Relaxed surfaces of NaMn7O12 (Im-3)

Miller indices refer to the conventional cell with roughly a = 7.3 Å. A slab's termination, or an adsorbate's site, needn't be the most stable one. Unless it was free, the lattice is the bulk crystal's, which may come from another functional.

A (310) slab (28 Mn, 4 Na and 48 O atoms, net moment 104 μB), relaxed in r2SCAN with the first 34 atoms held:
80
Lattice="7.2932 0 0 -3.6466 11.5315 0 0 0 25.6199" pbc="T T F"
Mn 1.823 0 11.291
Mn 5.47 0 11.291
Mn 0 5.766 11.291
Mn 3.647 5.766 11.291
O 0 0.27 11.898
O -1.375 7.961 12.023
O 1.375 7.961 12.023
O 3.647 4.04 12.121
O 2.314 1.588 12.293
O 4.98 1.588 12.293
Mn 1.823 3.459 12.444
Mn 5.47 3.459 12.444
Mn 0 9.225 12.444
Na 3.647 9.225 12.444
O -1.333 5.331 12.595
O 1.333 5.331 12.595
O 0 2.879 12.767
O -1.375 10.49 12.866
O 1.375 10.49 12.866
O 3.647 6.649 12.99
Mn 0 1.153 13.597
Mn 3.647 1.153 13.597
Mn -1.823 6.919 13.597
Mn 1.823 6.919 13.597
O 0 7.189 14.204
O 2.272 3.348 14.329
O 5.022 3.348 14.329
O 3.647 10.959 14.427
O -2.314 8.507 14.599
O 2.314 8.507 14.599
Na 0 4.613 14.75
Mn 3.647 4.613 14.75
Mn -1.823 10.378 14.75
Mn 1.823 10.378 14.75
O 2.213 5.635 7.57
O 5.08 5.635 7.57
Na 0 7.163 7.742
Mn 3.647 6.86 8.028
O -2.243 8.109 8.334
O 2.243 8.109 8.334
O 0 4.221 8.528
Mn 1.752 4.763 9
Mn 5.541 4.763 9
Mn 3.647 10.999 9.469
O 3.647 4.802 9.603
O 1.26 0.918 9.662
O 6.033 0.918 9.662
O 0 8.583 9.822
Mn 0 2.336 10.048
O -1.348 6.22 10.054
O 1.348 6.22 10.054
Mn -1.79 8.119 10.053
Mn 1.79 8.119 10.053
Na 3.647 2.222 10.213
O -2.334 9.976 10.317
O 2.334 9.976 10.317
O 3.647 7.485 10.459
O 1.429 3.499 10.56
O 5.865 3.499 10.56
O 0 11.415 10.76
O 2.258 0.701 14.892
O 5.035 0.701 14.892
O 2.301 5.887 15.119
O 4.992 5.887 15.119
O 0 2.082 15.416
O 0 9.75 15.387
Mn 3.647 7.926 15.888
Mn 1.845 2.226 15.957
Mn 5.448 2.226 15.957
Mn 0 7.948 16.027
O 3.647 2.075 16.731
O 0 6.185 16.816
O -2.108 7.687 17.044
O 2.108 7.687 17.044
Mn -1.855 5.863 17.128
Mn 1.855 5.863 17.128
O 1.817 3.831 17.152
O 5.476 3.831 17.152
Mn 3.647 3.704 17.596
O 3.647 5.547 17.824

A (310) slab (28 Mn, 4 Na and 48 O atoms, net moment 104 μB), relaxed in r2SCAN with the first 38 atoms held:
80
Lattice="7.2932 0 0 -3.6466 11.5315 0 0 0 25.6199" pbc="T T F"
O 3.647 5.547 6.546
Mn 3.647 3.704 6.774
O 1.817 3.831 7.217
O 5.476 3.831 7.217
Mn -1.855 5.863 7.242
Mn 1.855 5.863 7.242
O -2.108 7.687 7.326
O 2.108 7.687 7.326
O 3.647 2.075 7.639
O 0 6.185 7.554
Mn 0 7.948 8.343
Mn 1.845 2.226 8.412
Mn 5.448 2.226 8.412
Mn 3.647 7.926 8.482
O 0 2.082 8.954
O 0 9.75 8.983
O 2.301 5.887 9.251
O 4.992 5.887 9.251
O 2.258 0.701 9.478
O 5.035 0.701 9.478
Na 0 4.613 9.619
Mn 3.647 4.613 9.619
Mn -1.823 10.378 9.619
Mn 1.823 10.378 9.619
O -2.314 8.507 9.771
O 2.314 8.507 9.771
O 3.647 10.959 9.943
O 2.272 3.348 10.041
O 5.022 3.348 10.041
O 0 7.189 10.166
Mn 0 1.153 10.773
Mn 3.647 1.153 10.773
Mn -1.823 6.919 10.773
Mn 1.823 6.919 10.773
O 3.647 6.649 11.379
O -1.375 10.49 11.504
O 1.375 10.49 11.504
O 0 2.879 11.602
O -1.321 5.338 11.733
O 1.321 5.338 11.733
Mn 1.829 3.482 11.915
Mn 5.464 3.482 11.915
Na 3.647 9.218 11.934
O 2.317 1.595 12.049
O 4.976 1.595 12.049
Mn 0 9.23 12.06
O 3.647 4.08 12.208
O -1.362 7.931 12.314
O 1.362 7.931 12.314
O 0 0.236 12.44
Mn 0 6 12.947
Mn 1.927 0.003 13.032
Mn 5.366 0.003 13.032
Mn 3.647 5.793 13.097
O 0 11.419 13.635
O 1.453 3.496 13.799
O 5.84 3.496 13.799
O 3.647 7.53 13.905
O -2.31 9.982 14.014
O 2.31 9.982 14.014
Mn 0 2.329 14.228
Na 3.647 2.28 14.177
O -1.351 6.257 14.268
O 1.351 6.257 14.268
Mn -1.81 8.141 14.322
Mn 1.81 8.141 14.322
O 0 8.621 14.422
O 1.276 0.934 14.643
O 6.017 0.934 14.643
O 3.647 4.828 14.748
Mn 3.647 11.042 14.776
Mn 1.73 4.784 15.321
Mn 5.563 4.784 15.321
O 0 4.272 15.822
O -2.231 8.117 16.032
O 2.231 8.117 16.032
Mn 3.647 6.851 16.339
Na 0 7.087 16.637
O 2.205 5.646 16.768
O 5.088 5.646 16.768

A (310) slab with O added as an adsorbate (28 Mn, 4 Na and 49 O atoms, net moment 102 μB), relaxed in r2SCAN with the first 43 atoms held:
81
Lattice="7.2932 0 0 -3.6466 11.5315 0 0 0 25.6199" pbc="T T F"
O 2.213 5.635 6.32
O 5.08 5.635 6.32
Na 0 7.163 6.492
Mn 3.647 6.86 6.778
O -2.243 8.109 7.084
O 2.243 8.109 7.084
O 0 4.221 7.278
Mn 1.752 4.763 7.75
Mn 5.541 4.763 7.75
Mn 3.647 10.999 8.219
O 1.26 0.918 8.412
O 6.033 0.918 8.412
O 3.647 4.802 8.353
O 0 8.583 8.572
Mn 0 2.336 8.798
O -1.348 6.22 8.804
O 1.348 6.22 8.804
Mn -1.79 8.119 8.803
Mn 1.79 8.119 8.803
Na 3.647 2.222 8.963
O -2.334 9.976 9.067
O 2.334 9.976 9.067
O 3.647 7.485 9.209
O 1.429 3.499 9.31
O 5.865 3.499 9.31
O 0 11.415 9.51
Mn 1.823 0 10.041
Mn 5.47 0 10.041
Mn 0 5.766 10.041
Mn 3.647 5.766 10.041
O 0 0.27 10.648
O -1.375 7.961 10.773
O 1.375 7.961 10.773
O 3.647 4.04 10.871
O 2.314 1.588 11.043
O 4.98 1.588 11.043
Mn 1.823 3.459 11.194
Mn 5.47 3.459 11.194
Mn 0 9.225 11.194
Na 3.647 9.225 11.194
O -1.333 5.331 11.345
O 1.333 5.331 11.345
O 0 2.879 11.517
O -1.347 10.518 11.573
O 1.347 10.518 11.573
O 3.647 6.643 11.718
Mn 3.647 1.073 12.309
Mn -1.809 6.953 12.314
Mn 1.809 6.953 12.314
Mn 0 1.146 12.455
O 2.289 3.385 13.005
O 5.004 3.385 13.005
O 0 7.189 12.982
Mn 3.647 4.711 13.201
O -2.354 8.535 13.299
O 2.354 8.535 13.299
O 3.647 10.934 13.338
Na 0 4.625 13.453
Mn -1.798 10.35 13.534
Mn 1.798 10.35 13.534
O 2.255 0.698 13.62
O 5.038 0.698 13.62
O 2.309 5.916 13.805
O 4.984 5.916 13.805
O 0 2.13 14.183
O 0 9.725 14.151
Mn 3.647 7.944 14.596
Mn 1.894 2.247 14.661
Mn 5.399 2.247 14.661
Mn 0 7.922 14.823
O 3.647 2.085 15.453
O 0 6.146 15.552
O -2.076 7.712 15.734
O 2.076 7.712 15.734
O 1.951 3.876 15.803
O 5.342 3.876 15.803
Mn 1.885 5.881 15.826
Mn 5.408 5.881 15.826
Mn 3.647 3.692 16.441
O 3.647 5.59 16.532
O 3.647 3.233 17.951

A (310) slab (28 Mn, 4 Na and 48 O atoms, net moment 104 μB), relaxed in r2SCAN with the first 43 atoms held:
80
Lattice="7.2932 0 0 -3.6466 11.5315 0 0 0 25.6199" pbc="T T F"
O 2.213 5.635 6.32
O 5.08 5.635 6.32
Na 0 7.163 6.492
Mn 3.647 6.86 6.778
O -2.243 8.109 7.084
O 2.243 8.109 7.084
O 0 4.221 7.278
Mn 1.752 4.763 7.75
Mn 5.541 4.763 7.75
Mn 3.647 10.999 8.219
O 1.26 0.918 8.412
O 6.033 0.918 8.412
O 3.647 4.802 8.353
O 0 8.583 8.572
Mn 0 2.336 8.798
O -1.348 6.22 8.804
O 1.348 6.22 8.804
Mn -1.79 8.119 8.803
Mn 1.79 8.119 8.803
Na 3.647 2.222 8.963
O -2.334 9.976 9.067
O 2.334 9.976 9.067
O 3.647 7.485 9.209
O 1.429 3.499 9.31
O 5.865 3.499 9.31
O 0 11.415 9.51
Mn 1.823 0 10.041
Mn 5.47 0 10.041
Mn 0 5.766 10.041
Mn 3.647 5.766 10.041
O 0 0.27 10.648
O -1.375 7.961 10.773
O 1.375 7.961 10.773
O 3.647 4.04 10.871
O 2.314 1.588 11.043
O 4.98 1.588 11.043
Mn 1.823 3.459 11.194
Mn 5.47 3.459 11.194
Mn 0 9.225 11.194
Na 3.647 9.225 11.194
O -1.333 5.331 11.345
O 1.333 5.331 11.345
O 0 2.879 11.517
O -1.348 10.517 11.573
O 1.348 10.517 11.573
O 3.647 6.641 11.72
Mn 3.647 1.082 12.317
Mn -1.807 6.953 12.314
Mn 1.807 6.953 12.314
Mn 0 1.143 12.445
O 2.291 3.387 13.007
O 5.003 3.387 13.007
O 0 7.192 12.982
Mn 3.647 4.716 13.177
O -2.351 8.536 13.311
O 2.351 8.536 13.311
O 3.647 10.932 13.333
Na 0 4.612 13.48
Mn -1.8 10.355 13.534
Mn 1.8 10.355 13.534
O 2.251 0.704 13.623
O 5.042 0.704 13.623
O 2.31 5.909 13.804
O 4.983 5.909 13.804
O 0 2.119 14.17
O 0 9.735 14.157
Mn 3.647 7.933 14.605
Mn 1.867 2.259 14.668
Mn 5.426 2.259 14.668
Mn 0 7.93 14.817
O 3.647 2.087 15.447
O 0 6.159 15.547
O -2.076 7.691 15.741
O 2.076 7.691 15.741
Mn 1.861 5.855 15.812
Mn 5.432 5.855 15.812
O 1.814 3.844 15.861
O 5.479 3.844 15.861
Mn 3.647 3.734 16.274
O 3.647 5.571 16.521
